Relaxed structures: amorphous In43Zn39Sn18 oxide

A learned potential made each cell by melting and quenching, and DFT then relaxed it at 0 K.

A cell of the glass, with its volume free (In18O59Sn8Zn16), relaxed in r2SCAN+rVV10:
101
Lattice="10.8327 0 0 0 10.8327 0 0 0 10.8327" pbc="T T T"
O 9.648 0.85 0.168
Zn 3.757 0.759 0.572
O 10.267 3.563 0.636
In 6.167 6.304 0.631
Sn 6.918 9.559 0.788
In 3.537 3.707 0.906
In 9.698 7.389 0.933
O 2.15 1.844 0.991
Zn 6.53 2.142 1.012
O 8.18 5.757 1.045
O 0.098 9.427 1.098
O 4.943 10.089 1.391
Zn 0.649 4.839 1.538
O 0.81 6.778 1.458
O 4.738 2.071 1.746
O 4.797 5.223 1.73
O 3.292 7.876 1.871
Zn 9.887 10.777 2.004
O 6.564 7.937 2.111
Zn 1.505 8.552 2.104
Zn 9.326 2.871 2.178
O 7.987 10.305 2.461
O 2.213 4.173 2.634
O 7.539 2.398 2.663
Zn 1.501 2.294 2.789
Zn 8.634 5.489 2.94
O 10.526 1.452 3.094
O 10.226 4.383 3.125
In 3.189 6.012 3.057
O 9.443 7.355 3.118
In 4.739 8.774 3.066
Zn 4.268 1.077 3.406
Zn 6.196 3.596 3.728
In 7.84 8.516 3.744
Zn 7.068 0.663 3.796
O 0.93 9.353 3.824
O 2.621 1.762 4.301
O 7.4 4.991 4.284
O 1.463 6.488 4.311
O 3.743 10.189 4.292
O 4.457 7.114 4.364
O 6.231 9.528 4.539
O 5.633 1.874 4.559
O 4.426 4.425 4.574
Sn 10.792 7.835 4.762
In 0.425 4.754 4.873
In 9.785 1.507 5.042
O 9.236 9.157 5.124
In 1.857 10.66 5.159
O 7.972 0.754 5.619
Sn 3.465 3.046 5.721
O 9.845 6.193 5.688
O 9.694 3.438 5.847
Sn 4.949 5.949 5.919
O 1.651 3.725 6.129
In 4.768 9.409 6.092
Sn 8.216 4.97 6.167
O 0.484 0.923 6.28
Zn 6.441 1.869 6.352
O 6.782 6.527 6.434
O 0.531 8.189 6.642
O 6.685 3.791 6.732
O 4.086 1.608 6.928
In 8.344 9.81 6.871
O 2.848 9.905 6.947
O 4.359 7.537 7.093
O 4.135 4.568 7.208
Zn 0.184 2.747 7.312
O 6.278 9.609 7.571
In 2.311 7.993 7.841
O 8.997 5.268 7.991
O 1.355 6.029 8.012
Sn 10.277 6.904 8.019
O 8.588 8.03 7.952
In 2.638 0.749 8.277
O 6.68 1.623 8.26
In 6.578 7.508 8.375
O 9.148 10.757 8.522
O 1.698 2.636 8.596
In 5.925 3.748 8.707
In 2.628 4.499 8.706
Zn 5.686 0.097 8.935
O 9.776 2.758 8.896
O 0.453 8.36 9.191
Sn 8.329 1.489 9.493
O 6.442 5.682 9.453
O 1.102 0.26 9.587
O 3.06 7.552 9.73
O 3.963 10.712 9.699
O 4.238 3.362 9.78
In 8.961 4.598 10.048
O 10.212 6.249 10.037
Sn 10.369 9.923 9.976
O 5.929 8.251 10.334
In 0.581 2.171 10.38
O 7.4 3.15 10.369
Zn 1.475 6.695 10.421
O 6.851 0.482 10.631
O 1.983 4.731 10.693
Zn 3.995 8.781 10.775
O 8.634 8.897 10.781

A cell of the glass, with its volume free (In18O60Sn8Zn17), relaxed in r2SCAN+rVV10:
103
Lattice="10.9593 0 0 0 10.9593 0 0 0 10.9593" pbc="T T T"
O 1.973 7.529 0.129
Zn 7.73 8.343 0.086
Zn 3.576 8.697 0.107
O 5.87 3.837 0.284
O 9.192 1.654 0.436
O 0.926 1.805 0.491
O 10.869 9.858 0.509
O 2.971 10.59 0.505
In 7.22 2.263 0.753
O 6.098 0.463 1.077
In 10.395 3.456 1.055
O 4.1 6.073 1.234
Zn 0.415 8.031 1.152
O 2.502 3.878 1.275
O 8.409 4.231 1.259
O 0.187 5.589 1.307
Zn 9.261 10.86 1.323
In 4.155 1.157 1.354
Zn 2.156 5.86 1.381
O 7.008 6.832 1.352
In 1.192 0.156 1.746
Zn 4.489 4.177 1.683
O 4.808 8.773 1.674
O 7.968 9.464 1.687
Sn 6.23 10.028 2.55
Sn 5.276 6.943 2.551
O 10.189 7.855 2.645
Zn 8.283 7.66 2.78
O 1.508 9.286 2.824
O 4.472 2.527 2.861
O 10.33 0.216 2.972
O 7.504 2.362 2.95
Zn 1.935 3.524 3.166
O 10.738 3.518 3.193
Zn 3.322 9.157 3.199
In 7.697 4.42 3.264
O 5.687 5.105 3.328
In 10.744 5.805 3.345
O 4.344 10.794 3.321
O 1.906 1.502 3.427
O 1.924 5.479 3.606
O 6.515 8.191 3.682
O 8.724 6.019 3.992
O 3.864 7.483 3.994
In 10.758 9.298 4.107
O 7.1 10.688 4.234
In 10.77 1.773 4.424
Sn 3.656 1.404 4.487
Sn 7.221 1.67 4.776
Zn 5.12 4.019 4.855
O 3.383 3.368 5.132
Sn 2.383 6.754 5.122
O 0.273 7.016 5.142
O 9.003 8.796 5.325
O 6.998 3.735 5.352
O 5.413 1.491 5.513
O 8.975 1.561 5.616
O 0.187 10.833 5.608
In 6.829 9.043 5.651
Zn 9.034 6.81 5.8
O 0.802 2.769 6.055
O 2.11 8.503 6.128
O 3.097 0.572 6.267
O 5.015 8.538 6.63
In 9.305 10.661 6.656
O 2.916 5.796 6.786
In 2.429 3.814 6.961
O 8.982 5.372 7.047
Zn 0.456 7.917 6.953
In 1.133 1.027 7.178
O 7.365 7.603 7.223
O 7.275 10.568 7.173
In 3.373 9.637 7.299
Zn 4.878 1.549 7.388
In 7.186 4.347 7.469
O 5.292 3.376 7.719
O 10.206 9.064 7.842
O 10.179 0.926 8.311
O 0.508 6.559 8.336
Sn 5.606 7.534 8.292
O 2.231 2.327 8.439
Zn 8.7 8.088 8.549
O 4.751 10.946 8.533
O 1.781 10.442 8.598
In 9.96 5.29 8.92
O 6.031 5.703 8.949
O 3.734 8.057 9.013
Sn 6.748 10.628 9.139
In 2.326 6.552 9.206
O 8.305 3.937 9.271
Zn 9.051 2.087 9.392
O 3.026 4.652 9.429
In 10.741 10.243 9.503
Zn 3.132 0.48 9.638
O 7.093 1.539 9.574
Zn 4.854 3.807 9.552
O 6.168 8.773 9.794
O 8.536 9.805 9.786
O 0.104 3.853 9.973
O 8.751 6.8 10.013
Sn 1.998 3.141 10.36
O 3.82 2.133 10.489
In 7.328 5.363 10.771

A cell of the glass, with its volume free (In18O60Sn8Zn17), relaxed in r2SCAN+rVV10:
103
Lattice="10.9637 0 0 0 10.9637 0 0 0 10.9637" pbc="T T T"
O 3.155 5.451 0.242
O 7.16 1.392 0.295
In 10.76 3.137 0.299
O 10.016 1.238 0.434
O 1.934 3.06 0.386
Sn 9.914 8.552 0.485
O 8.029 9.347 0.491
O 0.753 7.549 0.62
Zn 0.671 0.096 0.745
O 8.928 3.846 1.137
Sn 6.263 10.705 1.089
Zn 3.357 1.865 1.175
O 0.35 5.066 1.187
Sn 7.108 7.554 1.17
O 3.195 8.469 1.311
Zn 5.529 4.323 1.362
Sn 2.213 4.587 1.916
O 8.969 7.157 1.878
O 10.754 9.585 2.047
O 4.741 0.689 2.076
O 1.796 0.842 2.072
In 8.227 2.186 2.093
O 5.936 6.182 2.056
O 5.96 8.922 2.067
O 3.956 3.558 2.265
Zn 9.659 5.197 2.259
O 7.56 0.244 2.626
In 1.316 8.123 2.599
O 6.56 3.356 2.876
Zn 3.246 10.81 2.931
O 2.527 6.334 2.963
In 4.398 7.904 3.021
Zn 9.79 10.62 3.393
O 9.803 1.695 3.457
O 1.304 3.709 3.5
Zn 4.844 2.318 3.762
O 2.765 9.199 3.808
In 1.042 1.623 3.96
In 6.162 5.062 4.038
O 9.699 5.331 4.156
In 9.257 7.4 4.416
O 0.374 7.657 4.426
O 3.105 1.256 4.504
O 8.709 9.373 4.535
In 6.984 10.58 4.524
O 4.762 6.546 4.574
Zn 2.869 6.247 4.866
O 7.344 6.523 4.944
O 5.356 9.3 4.869
O 0.146 10.756 4.924
O 5.674 1.111 5.149
In 0.413 4.606 5.222
Zn 9.35 2.103 5.346
O 5.219 3.711 5.351
In 1.422 9.182 5.543
O 0.258 2.584 5.811
Zn 5.858 7.669 5.804
In 4.092 10.797 5.807
O 8.2 0.659 5.999
O 2.334 4.917 6.201
Zn 8.331 5.475 6.223
O 2.848 7.744 6.189
O 8.249 3.466 6.295
Zn 6.759 2.138 6.45
In 9.484 10.068 6.625
In 3.865 3.444 6.814
O 8.97 7.743 6.765
O 10.314 5.343 6.913
O 2.202 10.764 6.85
Zn 1.146 1.533 7.134
O 0.261 8.839 7.305
In 2.821 6.462 7.735
Zn 10.723 7.043 7.69
O 6.113 7.682 7.709
O 4.743 10.483 7.745
O 10.59 0.583 8.018
O 5.539 2.259 8.02
O 2.74 2.257 8.123
In 9.219 3.918 8.182
O 7.728 5.576 8.225
O 4.025 4.846 8.432
Sn 8.018 7.751 8.55
O 8.308 9.781 8.495
In 1.122 10.111 8.654
Zn 5.252 9.026 8.944
O 8.24 2.263 8.995
Sn 3.977 0.763 9.083
In 5.74 5.865 9.094
O 1.354 6.81 9.139
O 3.984 7.526 9.295
O 10.764 4.144 9.469
In 9.139 0.413 9.644
Sn 6.426 2.553 9.814
O 9.574 7.279 9.82
Zn 3.073 3.775 9.902
O 2.408 10.902 10.021
O 6.697 7.375 10.199
Zn 10.962 5.885 10.329
O 10.749 9.939 10.279
O 5.342 10.469 10.269
O 4.416 2.239 10.42
O 6.191 4.379 10.523
Sn 2.642 7.329 10.765
